Relaxed structures from a DFT study of an O vacancy near the interface of HfO2/SiO2 on Si(001)

They can include metastable forms and reference structures, such as a clean host or a free molecule. Learned potentials proposed many of the starting structures, and made any amorphous part.

A periodic cell (H4Hf33O129Si122, charge +1, net moment 1 μB), relaxed in r2SCAN:
288
Lattice="10.8885 0 0 0 10.8885 0 1.0762 -0.3654 37.9438" pbc="T T T"
O 2.865 2.722 0.106
O 8.329 8.101 0.164
Si 4.043 3.847 0.279
Si 9.47 9.259 0.258
Si 1.609 1.722 0.402
Si 2.012 7.039 0.381
Si 4.11 9.373 0.394
Si 7.213 6.961 0.482
Si 7.522 1.786 0.557
Si 9.191 3.567 0.584
Si 0.25 8.14 1.534
Si 2.839 0.04 1.592
Si 5.684 2.77 1.635
Si 8.492 0.01 1.703
Si 3.041 5.452 1.714
Si 5.642 8.186 1.72
Si 0.114 2.756 1.83
Si 8.321 5.374 1.777
Si 4.279 1.368 2.957
Si 9.791 6.785 2.982
Si 1.54 9.526 2.982
Si 7.039 9.563 3.029
Si 1.567 4.148 3.055
Si 6.937 4.095 3.138
Si 4.355 6.798 3.113
Si 9.796 1.289 3.175
Si 5.636 0.019 4.365
Si 2.936 2.729 4.357
Si 8.358 2.699 4.419
Si 0.222 5.482 4.423
Si 2.921 8.183 4.367
Si 8.409 8.158 4.35
Si 5.657 5.458 4.515
Si 0.266 10.831 4.474
Si 4.291 9.537 5.745
Si 1.614 1.366 5.77
Si 6.988 1.358 5.76
Si 4.258 4.074 5.78
Si 9.739 4.085 5.756
Si 1.575 6.841 5.762
Si 7.065 6.83 5.787
Si 9.741 9.493 5.773
Si 2.956 0.012 7.141
Si 8.368 -0.008 7.09
Si 0.219 2.723 7.111
Si 5.642 2.723 7.117
Si 8.399 5.444 7.145
Si 2.917 5.467 7.111
Si 0.21 8.155 7.142
Si 5.667 8.184 7.117
Si 4.319 1.373 8.504
Si 9.72 1.357 8.453
Si 1.567 4.112 8.466
Si 7 4.079 8.477
Si 4.297 6.805 8.472
Si 9.748 6.806 8.516
Si 1.573 9.524 8.48
Si 7.032 9.543 8.479
Si 5.697 0.014 9.847
Si 11.059 -0.023 9.807
Si 8.348 2.703 9.828
Si 2.959 2.784 9.812
Si 5.649 5.443 9.841
Si 2.952 8.174 9.839
Si 11.106 5.442 9.859
Si 8.368 8.176 9.855
Si 1.566 1.381 11.048
Si 9.687 4.087 11.163
Si 1.588 6.814 11.202
Si 6.986 6.817 11.201
Si 4.358 9.525 11.181
Si 9.706 9.536 11.243
Si 7.025 1.354 11.261
Si 4.316 4.104 11.254
Si 2.976 0.088 12.372
Si 11.062 2.662 12.401
Si 8.346 5.467 12.542
Si 5.675 2.724 12.631
Si 2.966 5.51 12.597
Si 5.673 8.165 12.628
Si 11.109 8.172 12.554
Si 8.325 -0.041 12.67
Si 1.521 4.039 13.697
Si 1.675 9.608 13.708
Si 4.276 1.314 13.913
Si 9.779 1.337 13.886
Si 9.727 6.822 13.912
Si 7.019 4.123 13.984
Si 4.249 6.898 14.065
Si 6.995 9.486 14.133
Si 2.61 2.507 15.048
Si 0.545 0.19 15.102
Si 8.727 2.983 15.149
Si 10.93 5.191 15.052
Si 3.277 8.783 15.198
Si 5.092 10.405 15.222
Si 5.865 5.73 15.308
Si 8.22 7.85 15.431
O 1.56 1.375 15.608
O 9.837 4.093 15.668
O 7.049 6.762 15.755
H 0.818 5.827 16.142
O 3.05 3.332 16.386
O 8.15 2.214 16.476
O 11.125 10.217 16.474
H 5.362 -0.057 16.628
O 5.215 5.288 16.74
O 2.48 8.696 16.67
O 8.871 8.108 16.935
Si 1.221 9.368 17.457
Si 2.564 3.412 17.92
Si 7.9 2.671 17.998
O 1.061 4.051 18.038
O 9.986 5.926 18.012
O 6.44 3.376 18.053
Si 5.334 4.553 18.158
Si 9.763 7.519 18.153
O 11.211 8.226 18.164
O 2.545 1.933 18.545
O 9.224 3.493 18.47
O 3.817 4.181 18.641
Si 10.491 4.51 18.625
O 1.79 10.313 18.639
O 7.725 1.384 18.938
O 5.963 5.486 19.334
Si 1.879 0.804 19.454
O 9.024 7.801 19.61
O 11.28 1.355 19.896
O 6.655 10.181 20.109
O 10.734 4.695 20.214
Si 7.55 0.624 20.328
O 9.067 0.287 20.848
O 2.727 0.581 20.805
Si 6.423 5.131 20.843
O 7.874 4.497 21.117
Hf 6.042 8.654 21.146
Si 10.408 1.087 21.211
Si 9.241 8.02 21.197
O 5.323 4.134 21.54
O 6.393 6.62 21.523
O 6.94 1.46 21.571
O 10.371 9.02 21.613
O 3.397 5.873 21.737
Hf 9.761 4.524 21.849
O 4.217 8.463 22.008
O 7.877 8.547 22.006
O 10.031 2.442 22.121
O 9.372 6.613 22.057
O 1.641 7.822 22.137
O 2.965 3.158 22.339
Si 3.953 4.442 22.305
O 11.308 0.38 22.381
Si 3.094 7.311 22.419
Hf 2.807 0.97 22.705
O 4.743 0.283 22.878
O 11.338 4.876 23.182
Hf 11.54 9.242 23.179
Hf 7.624 6.78 23.344
Hf 6.584 0.971 23.429
O 2.502 9.992 23.541
O 6.433 5.218 23.799
O 1.509 1.962 23.922
O 3.866 4.714 23.949
O 8.845 4.901 23.933
Hf 4.519 9.424 24.041
O 3.399 7.317 24.073
O 5.962 7.801 24.128
Hf 10.408 1.665 24.154
O 8.305 1.97 24.248
Hf 1.888 3.924 24.254
O 5.785 2.423 24.471
O 11.449 7.824 24.658
O 10.557 10.64 24.73
Hf 10.444 5.997 24.808
O 8.809 7.455 24.827
Hf 7.385 3.757 24.905
O 6.282 10.43 24.919
Hf 5.068 6.121 25.039
O 3.675 0.76 25.234
O 10.951 3.291 25.362
O 1.44 5.588 25.521
O 3.766 8.965 25.937
O 2.692 3.184 26.041
O 5.564 4.266 26.017
Hf 2.185 7.45 25.973
Hf 4.498 2.452 26.142
O 6.776 6.292 26.345
O 3.787 6.228 26.571
O 8.582 9.697 26.594
O 9.807 5.972 26.679
O 7.883 3.621 26.835
Hf 8.35 7.538 26.83
O 1.264 9.184 26.837
Hf 10.489 10.453 26.788
O 1.403 0.853 26.867
O 9.904 1.494 26.926
Hf 6.73 10.435 26.885
Hf 3.012 10.588 26.859
Hf 0.911 2.783 27.222
O 4.862 0.731 27.391
O 6.461 8.647 27.612
Hf 6.493 4.849 27.872
O 7.329 1.024 28.105
O 1.916 7.006 28.073
O 9.956 7.919 28.117
O 4.98 3.268 28.152
O 10.333 3.905 28.241
Hf 8.846 2.47 28.33
O 2.234 3.864 28.386
Hf 3.253 5.596 28.508
O 8.011 6.098 28.575
Hf 9.942 5.844 28.845
O 2.744 9.771 28.845
O 5.204 6.232 28.89
O 10.589 10.375 28.866
Hf 11.692 8.554 28.999
Hf 5.68 1.696 29.263
O 0.942 1.903 29.359
O 7.269 3.403 29.384
Hf 5.754 8.177 29.462
O 5.457 10.404 29.695
O 3.757 1.466 29.871
O 11.124 6.932 30.145
O 9.263 1.873 30.235
Hf 2.401 2.96 30.238
O 2.993 5.11 30.407
O 7.384 8.122 30.404
Hf 3.596 10.328 30.506
Hf 10.9 0.516 30.591
O 9.546 4.677 30.759
O 4.35 8.402 30.861
O 0.905 9.384 30.893
O 5.848 2.495 31.238
Hf 7.932 3.243 31.392
O 1.973 0.865 31.588
O 1.071 3.704 31.639
Si 10.589 4.504 31.979
Si 7.73 8.38 31.968
O 3.506 3.354 32.095
O 7.063 4.928 32.052
O 9.193 7.822 32.212
Hf 11.188 7.866 32.169
O 9.896 0.125 32.279
O 2.399 7.206 32.289
O 7.496 9.941 32.281
Si 4.847 2.583 32.532
Hf 2.532 5.179 32.488
O 7.804 1.698 32.599
O 11.247 5.809 32.648
O 3.217 9.826 32.669
O 6.504 7.587 32.782
Si 8.415 0.246 32.919
O 4.286 1.092 32.883
Si 2.766 0.468 32.985
O 4.728 5.939 32.951
Hf 4.057 7.944 33.003
O 9.766 3.572 33.055
Si 6.379 5.922 33.1
O 5.459 3.31 33.851
O 11.197 8.731 33.939
O 1.935 0.762 34.297
O 2.454 5.188 34.435
O 8.248 0.058 34.531
O 7.202 5.806 34.496
Si 9.988 3.419 34.728
O 3.415 7.605 34.832
O 11.515 2.864 35.044
O 8.784 2.494 35.234
O 9.259 7.454 35.222
O 3.491 2.528 35.302
O 9.649 4.9 35.264
Si 1.963 1.939 35.434
Si 5.117 2.79 35.384
Si 10.749 8.136 35.369
O 6.197 1.557 35.517
Si 8.496 6.044 35.471
Si 2.436 6.438 35.465
Si 7.808 1.229 35.561
O 11.817 6.97 35.712
O 5.443 3.805 36.612
O 10.809 9.219 36.6
O 1.872 1.248 36.891
O 2.855 5.87 36.92
O 8.167 0.764 37.05
O 7.87 5.978 36.962
H 5.829 9.574 37.12
H 10.743 3.615 37.19
O 4.103 7.87 37.86

A periodic cell (H4Hf33O129Si122, charge -1, net moment 1 μB), relaxed in r2SCAN:
288
Lattice="10.8885 0 0 0 10.8885 0 1.0762 -0.3654 37.9438" pbc="T T T"
O 2.87 2.72 0.161
O 8.331 8.107 0.202
Si 9.477 9.259 0.244
Si 4.048 3.847 0.285
Si 1.605 1.724 0.414
Si 2.017 7.036 0.351
Si 4.118 9.378 0.405
Si 7.527 1.787 0.543
Si 7.214 6.961 0.483
Si 9.198 3.569 0.591
Si 0.257 8.135 1.524
Si 2.84 0.039 1.603
Si 5.693 2.767 1.64
Si 8.499 0.011 1.696
Si 3.038 5.456 1.708
Si 5.646 8.184 1.732
Si 0.112 2.754 1.848
Si 8.32 5.372 1.784
Si 4.287 1.365 2.963
Si 9.799 6.783 2.981
Si 1.542 9.516 2.985
Si 7.049 9.564 3.031
Si 1.574 4.149 3.06
Si 6.941 4.089 3.147
Si 4.353 6.794 3.116
Si 9.793 1.282 3.183
Si 5.642 0.013 4.371
Si 2.941 2.725 4.362
Si 8.36 2.692 4.431
Si 0.225 5.478 4.428
Si 2.923 8.176 4.376
Si 8.416 8.153 4.353
Si 5.656 5.453 4.52
Si 0.268 10.822 4.479
Si 6.992 1.347 5.773
Si 1.618 1.357 5.774
Si 4.262 4.067 5.79
Si 9.745 4.077 5.764
Si 1.579 6.831 5.772
Si 7.07 6.822 5.789
Si 4.297 9.529 5.752
Si 9.746 9.483 5.782
Si 2.961 0.003 7.147
Si 8.372 -0.021 7.103
Si 0.225 2.711 7.12
Si 5.646 2.715 7.127
Si 2.919 5.455 7.124
Si 5.672 8.174 7.125
Si 8.402 5.434 7.151
Si 0.214 8.143 7.152
Si 9.726 1.343 8.465
Si 4.323 1.364 8.513
Si 1.571 4.098 8.483
Si 7.008 4.067 8.487
Si 4.305 6.792 8.481
Si 9.753 6.79 8.527
Si 1.579 9.512 8.487
Si 7.038 9.527 8.496
Si 11.065 -0.04 9.819
Si 8.355 2.689 9.841
Si 2.964 2.768 9.83
Si 2.958 8.161 9.845
Si 5.702 0.008 9.857
Si 5.656 5.427 9.854
Si 11.103 5.423 9.876
Si 8.374 8.153 9.872
Si 1.569 1.362 11.064
Si 9.687 4.064 11.19
Si 1.593 6.799 11.207
Si 6.997 6.79 11.223
Si 4.362 9.517 11.185
Si 7.032 1.343 11.278
Si 4.327 4.087 11.27
Si 9.715 9.515 11.256
Si 2.976 0.067 12.39
Si 11.067 2.637 12.424
Si 8.338 5.426 12.583
Si 2.971 5.496 12.6
Si 11.117 8.148 12.568
Si 5.684 8.162 12.621
Si 8.334 -0.06 12.68
Si 5.686 2.712 12.659
Si 1.536 4.019 13.706
Si 1.678 9.585 13.729
Si 4.284 1.292 13.924
Si 9.786 1.304 13.911
Si 9.739 6.787 13.922
Si 4.257 6.904 14.042
Si 7.014 4.088 14.058
Si 7.008 9.463 14.14
Si 0.555 0.159 15.138
Si 2.625 2.492 15.066
Si 10.943 5.157 15.07
Si 8.736 2.92 15.213
Si 3.289 8.767 15.214
Si 5.108 10.386 15.232
Si 5.842 5.752 15.323
Si 8.247 7.828 15.44
O 1.565 1.361 15.59
O 9.855 4.05 15.661
O 7.065 6.749 15.744
H 0.857 5.791 16.138
O 3.054 3.298 16.405
O 8.232 2.118 16.544
O 11.178 10.211 16.521
H 5.385 -0.07 16.631
O 5.084 5.443 16.729
O 2.505 8.67 16.677
O 8.924 8.097 16.91
Si 1.273 9.356 17.515
O 6.477 3.543 17.718
O 10.033 5.903 17.93
Si 7.856 2.727 18.01
Si 2.578 3.372 17.957
O 1.066 3.997 18.05
Si 5.324 4.617 18.099
Si 9.797 7.488 18.153
O 11.243 8.209 18.174
O 9.216 3.502 18.471
O 2.608 1.897 18.583
O 3.84 4.173 18.618
Si 10.499 4.506 18.638
O 1.897 10.281 18.672
O 7.402 1.627 19.066
O 6.005 5.464 19.286
Si 1.95 0.772 19.529
O 9.025 7.733 19.571
O 11.328 1.287 19.859
O 6.553 10.258 20.093
O 10.733 4.77 20.198
Si 7.441 0.688 20.386
O 9.026 0.333 20.55
Si 6.417 5.128 20.822
O 2.754 0.582 20.897
Si 10.33 1.078 21.101
O 7.871 4.505 21.08
Hf 5.996 8.657 21.078
Si 9.226 8.008 21.167
O 5.292 4.135 21.458
O 6.364 6.607 21.494
O 10.384 8.997 21.508
O 7.007 1.402 21.748
O 3.359 5.858 21.669
O 10.033 2.476 21.942
Hf 9.753 4.519 21.852
O 7.85 8.536 21.921
O 9.368 6.617 22.048
O 4.194 8.415 21.962
O 1.617 7.818 22.091
O 2.925 3.176 22.248
Si 3.929 4.436 22.244
O 11.016 0.332 22.366
Si 3.062 7.285 22.374
O 4.896 0.081 22.79
Hf 3.081 1.033 22.794
Hf 11.542 9.274 23.113
O 11.326 4.852 23.167
Hf 7.596 6.738 23.303
O 2.487 10.037 23.455
Hf 6.516 1.011 23.634
O 1.537 1.901 23.809
O 6.455 5.15 23.79
O 3.843 4.71 23.881
O 8.848 4.906 23.912
Hf 10.415 1.617 24.008
O 3.352 7.276 24.032
Hf 4.521 9.328 24.023
O 8.395 2.05 24.072
O 5.91 7.695 24.055
Hf 1.889 3.867 24.233
O 11.432 7.836 24.604
O 10.594 -0.239 24.739
Hf 10.415 6.021 24.766
O 8.74 7.471 24.8
Hf 7.407 3.667 24.916
O 6.215 10.182 24.861
Hf 5.049 6.051 24.988
O 3.752 0.672 25.146
O 10.978 3.199 25.313
O 1.389 5.559 25.497
O 6.581 1.653 25.735
O 5.59 4.183 25.925
Hf 2.143 7.42 25.932
O 3.688 8.901 25.904
O 2.715 3.121 25.981
Hf 4.606 2.355 26.085
O 6.688 6.34 26.361
O 3.749 6.16 26.524
O 8.583 9.764 26.54
O 9.774 6.021 26.642
Hf 6.772 -0.227 26.758
Hf 8.276 7.614 26.795
O 1.23 9.163 26.833
Hf 10.483 10.471 26.768
Hf 3.019 10.55 26.83
O 1.429 0.837 26.863
O 7.949 3.746 26.884
O 9.911 1.503 27.007
Hf 0.93 2.775 27.162
O 4.766 0.677 27.466
O 6.464 8.807 27.598
Hf 6.483 4.873 27.837
O 1.88 6.981 28.049
O 5.007 3.281 28.139
O 9.926 7.961 28.076
O 10.369 3.938 28.238
O 7.337 1.019 28.294
Hf 8.83 2.521 28.331
O 2.262 3.854 28.354
Hf 3.254 5.607 28.466
O 7.986 6.143 28.562
Hf 9.916 5.88 28.768
O 2.754 9.73 28.807
O 5.174 6.3 28.86
O 10.595 10.382 28.879
Hf 11.683 8.566 28.957
Hf 5.65 1.702 29.275
O 0.952 1.906 29.366
O 7.257 3.456 29.417
Hf 5.737 8.271 29.391
O 5.396 10.433 29.79
O 3.722 1.479 29.928
O 11.072 6.972 30.129
Hf 2.393 2.987 30.207
O 9.289 1.934 30.266
O 2.967 5.136 30.391
O 7.346 8.168 30.387
Hf 3.523 10.325 30.499
Hf 10.884 0.55 30.566
O 9.517 4.699 30.772
O 4.324 8.408 30.862
O 0.967 9.396 30.873
O 5.838 2.505 31.266
Hf 7.923 3.266 31.368
O 1.938 0.878 31.635
O 1.062 3.734 31.63
Si 7.703 8.418 31.938
Si 10.577 4.528 31.966
O 3.494 3.389 32.099
O 7.072 4.945 32.084
Hf 11.169 7.892 32.11
O 9.172 7.876 32.203
O 9.883 0.105 32.268
O 2.377 7.23 32.284
O 7.459 9.972 32.293
Hf 2.508 5.205 32.443
Si 4.826 2.611 32.538
O 7.821 1.73 32.624
O 11.227 5.84 32.636
O 3.226 9.852 32.704
O 6.499 7.613 32.782
Si 8.409 0.264 32.901
Hf 4.057 7.965 32.942
Si 2.754 0.489 33.004
O 4.258 1.145 32.964
O 4.726 5.959 32.95
O 9.794 3.596 33.081
Si 6.373 5.953 33.096
O 5.44 3.341 33.868
O 11.198 8.729 33.926
O 1.93 0.771 34.336
O 2.441 5.199 34.416
O 8.257 0.074 34.53
O 7.188 5.842 34.513
Si 9.995 3.442 34.73
O 3.423 7.625 34.818
O 11.516 2.884 35.095
O 8.801 2.513 35.268
O 9.642 4.912 35.299
O 9.263 7.466 35.25
Si 10.763 8.138 35.346
Si 1.961 1.953 35.45
O 3.489 2.545 35.365
Si 5.114 2.805 35.382
Si 2.449 6.457 35.423
Si 7.817 1.247 35.545
O 6.205 1.581 35.535
Si 8.489 6.059 35.467
O 11.832 6.987 35.735
O 5.444 3.807 36.634
O 10.807 9.22 36.599
O 1.865 1.26 36.919
O 2.875 5.882 36.894
O 8.164 0.77 37.047
O 7.865 5.992 36.972
H 5.846 9.587 37.142
H 10.774 3.637 37.216
O 4.113 7.877 37.879

A periodic cell (H4Hf33O129Si122, charge +2), relaxed in r2SCAN:
288
Lattice="10.8885 0 0 0 10.8885 0 1.0762 -0.3654 37.9438" pbc="T T T"
O 2.852 2.727 0.104
O 8.316 8.104 0.165
Si 4.032 3.847 0.28
Si 9.459 9.26 0.264
Si 1.597 1.723 0.402
Si 2 7.038 0.388
Si 4.095 9.374 0.395
Si 7.204 6.961 0.485
Si 7.512 1.788 0.559
Si 9.179 3.569 0.584
Si 0.236 8.14 1.543
Si 2.826 0.042 1.596
Si 5.671 2.769 1.64
Si 8.479 0.011 1.709
Si 3.029 5.452 1.72
Si 5.628 8.187 1.721
Si 0.1 2.758 1.831
Si 8.31 5.376 1.783
Si 4.263 1.371 2.961
Si 9.776 6.787 2.989
Si 1.525 9.53 2.986
Si 7.023 9.565 3.031
Si 1.552 4.15 3.057
Si 6.921 4.098 3.141
Si 4.341 6.802 3.117
Si 9.78 1.293 3.178
Si 5.62 0.022 4.37
Si 2.919 2.732 4.363
Si 8.342 2.703 4.426
Si 0.206 5.484 4.43
Si 2.905 8.187 4.373
Si 8.392 8.161 4.357
Si 5.641 5.461 4.521
Si 0.25 10.835 4.481
Si 1.595 1.37 5.776
Si 6.97 1.362 5.764
Si 4.24 4.078 5.785
Si 9.72 4.09 5.762
Si 1.557 6.845 5.767
Si 7.046 6.834 5.792
Si 4.273 9.542 5.75
Si 9.723 9.498 5.778
Si 2.937 0.016 7.149
Si 8.349 -0.003 7.098
Si 5.622 2.727 7.125
Si 11.089 2.728 7.119
Si 2.898 5.471 7.118
Si 5.647 8.189 7.124
Si 11.079 8.16 7.149
Si 8.379 5.449 7.153
Si 4.298 1.379 8.512
Si 9.699 1.363 8.46
Si 1.547 4.118 8.473
Si 6.979 4.085 8.483
Si 4.276 6.811 8.478
Si 9.727 6.813 8.523
Si 1.552 9.53 8.487
Si 7.011 9.549 8.485
Si 11.037 -0.016 9.818
Si 8.327 2.709 9.836
Si 2.935 2.788 9.822
Si 5.626 5.448 9.85
Si 2.93 8.18 9.846
Si 5.675 0.02 9.856
Si 11.085 5.449 9.867
Si 8.346 8.184 9.864
Si 1.541 1.388 11.061
Si 9.666 4.093 11.168
Si 1.564 6.823 11.21
Si 6.961 6.827 11.205
Si 4.332 9.532 11.189
Si 7.003 1.361 11.268
Si 4.29 4.11 11.261
Si 9.682 9.546 11.253
Si 2.95 0.094 12.388
Si 11.035 2.67 12.416
Si 8.324 5.478 12.542
Si 5.649 2.728 12.638
Si 2.939 5.515 12.605
Si 5.645 8.173 12.636
Si 11.085 8.183 12.564
Si 8.302 -0.03 12.684
Si 1.494 4.049 13.71
Si 1.646 9.618 13.726
Si 4.252 1.321 13.926
Si 9.752 1.348 13.908
Si 9.702 6.83 13.916
Si 6.997 4.134 13.977
Si 4.219 6.905 14.07
Si 6.963 9.497 14.139
Si 0.523 0.204 15.125
Si 2.588 2.518 15.057
Si 10.901 5.202 15.065
Si 8.695 3.003 15.159
Si 3.242 8.781 15.216
Si 5.059 10.407 15.24
Si 5.845 5.739 15.3
Si 8.19 7.86 15.427
O 1.54 1.389 15.632
O 9.805 4.11 15.69
O 7.021 6.773 15.768
H 0.778 5.841 16.162
O 3.037 3.352 16.392
O 8.089 2.255 16.488
O 11.105 10.235 16.503
H 5.334 -0.057 16.646
O 5.208 5.285 16.74
O 2.436 8.673 16.69
O 8.835 8.119 16.941
Si 1.194 9.373 17.479
Si 2.55 3.429 17.923
Si 7.88 2.683 18.019
O 1.045 4.06 18.05
O 6.432 3.412 18.141
O 9.948 5.943 18.057
Si 5.309 4.576 18.163
Si 9.719 7.538 18.162
O 11.157 8.263 18.216
O 2.561 1.947 18.549
O 9.222 3.481 18.488
Si 10.475 4.517 18.636
O 3.795 4.212 18.652
O 1.804 10.312 18.651
O 7.684 1.371 18.928
O 5.926 5.542 19.343
Si 1.9 0.812 19.449
O 8.922 7.838 19.612
O 11.306 1.367 19.892
O 6.666 10.109 20.058
O 10.731 4.706 20.226
Si 7.568 0.565 20.294
O 9.102 0.231 20.757
O 2.755 0.591 20.803
Si 6.452 5.059 20.812
Hf 6.073 8.448 20.866
O 7.888 4.395 21.041
Si 10.407 1.068 21.179
Si 9.176 8.02 21.201
O 5.34 4.102 21.531
O 6.474 6.547 21.502
O 6.99 1.348 21.581
O 3.479 5.915 21.711
O 10.322 8.96 21.682
Hf 9.747 4.505 21.845
O 4.392 8.464 21.945
O 9.279 6.599 22.026
O 1.758 7.922 22.046
O 7.763 8.574 21.966
O 10.015 2.418 22.091
O 2.997 3.182 22.33
Si 3.98 4.468 22.297
O 11.279 0.352 22.36
Si 3.188 7.367 22.377
Hf 2.913 0.979 22.689
O 4.845 0.219 22.867
O 11.337 4.867 23.166
Hf 0.698 9.25 23.154
Hf 7.608 6.814 23.384
Hf 6.647 0.993 23.471
O 2.56 10.013 23.51
O 6.433 5.238 23.788
O 1.555 1.938 23.869
O 3.868 4.755 23.934
O 8.849 4.918 23.934
O 3.446 7.38 24.035
Hf 10.453 1.644 24.116
Hf 4.522 9.469 24.13
Hf 1.904 3.913 24.231
O 5.976 7.846 24.159
O 8.342 1.996 24.259
O 5.8 2.45 24.447
O 11.496 7.818 24.61
O 10.599 10.636 24.728
Hf 10.461 6.003 24.794
O 8.847 7.477 24.818
Hf 7.403 3.785 24.915
O 6.345 10.442 24.931
Hf 5.077 6.135 25.044
O 3.753 0.69 25.219
O 10.996 3.256 25.336
O 1.459 5.581 25.498
O 2.728 3.153 26.003
O 5.567 4.271 26.012
Hf 2.188 7.444 25.977
O 3.772 8.954 25.977
Hf 4.531 2.442 26.14
O 6.817 6.272 26.312
O 3.791 6.236 26.558
O 8.613 9.697 26.6
O 9.839 5.978 26.665
O 7.899 3.612 26.834
Hf 8.377 7.536 26.834
O 1.277 9.177 26.838
Hf 10.513 10.461 26.793
O 1.443 0.85 26.853
O 9.94 1.497 26.949
Hf 6.766 10.432 26.915
Hf 3.032 10.58 26.904
Hf 0.935 2.776 27.217
O 4.89 0.722 27.395
O 6.493 8.631 27.611
Hf 6.516 4.841 27.874
O 7.363 1.021 28.123
O 5.017 3.247 28.135
O 1.915 6.992 28.061
O 9.966 7.911 28.128
O 10.365 3.912 28.228
Hf 8.877 2.476 28.348
O 2.282 3.844 28.361
Hf 3.263 5.592 28.511
O 8.03 6.095 28.559
Hf 9.963 5.841 28.853
O 5.218 6.222 28.872
O 2.759 9.762 28.859
O 10.614 10.37 28.864
Hf 11.703 8.547 29.01
Hf 5.704 1.692 29.273
O 0.96 1.899 29.345
O 7.292 3.409 29.386
Hf 5.772 8.167 29.466
O 5.482 10.393 29.687
O 3.778 1.459 29.864
O 11.144 6.923 30.146
O 9.29 1.879 30.242
Hf 2.414 2.954 30.234
O 2.989 5.108 30.397
O 7.397 8.102 30.41
Hf 3.626 10.324 30.519
Hf 10.919 0.511 30.599
O 9.561 4.68 30.748
O 4.367 8.396 30.86
O 0.905 9.378 30.899
O 5.86 2.499 31.235
Hf 7.947 3.245 31.407
O 1.986 0.861 31.58
O 1.08 3.695 31.632
Si 10.601 4.499 31.974
Si 7.741 8.367 31.975
O 3.517 3.353 32.084
O 7.07 4.928 32.052
O 9.203 7.805 32.215
Hf 11.197 7.861 32.185
O 9.905 0.122 32.277
O 2.411 7.203 32.291
O 7.51 9.931 32.275
Si 4.856 2.582 32.531
Hf 2.543 5.175 32.496
O 7.809 1.687 32.59
O 11.261 5.801 32.647
O 3.228 9.822 32.664
O 6.51 7.582 32.788
Si 8.424 0.237 32.919
O 4.296 1.087 32.865
O 4.732 5.934 32.949
Si 2.775 0.466 32.984
O 9.763 3.572 33.041
Hf 4.066 7.938 33.017
Si 6.384 5.916 33.106
O 5.463 3.309 33.849
O 11.197 8.733 33.944
O 1.939 0.759 34.291
O 2.458 5.186 34.438
O 8.25 0.053 34.529
O 7.202 5.798 34.5
Si 9.987 3.416 34.723
O 3.419 7.597 34.837
O 11.516 2.861 35.03
O 8.781 2.49 35.219
O 9.258 7.451 35.221
O 3.492 2.523 35.291
O 9.651 4.897 35.254
Si 1.962 1.937 35.43
Si 5.117 2.786 35.385
Si 10.746 8.135 35.376
O 6.196 1.553 35.51
Si 8.497 6.04 35.475
Si 2.434 6.433 35.473
Si 7.807 1.226 35.559
O 11.815 6.967 35.706
O 5.439 3.801 36.612
O 10.806 9.216 36.605
O 1.865 1.25 36.886
O 2.847 5.866 36.927
O 8.166 0.768 37.048
O 7.872 5.971 36.964
H 5.811 9.575 37.119
H 10.727 3.615 37.188
O 4.085 7.872 37.863
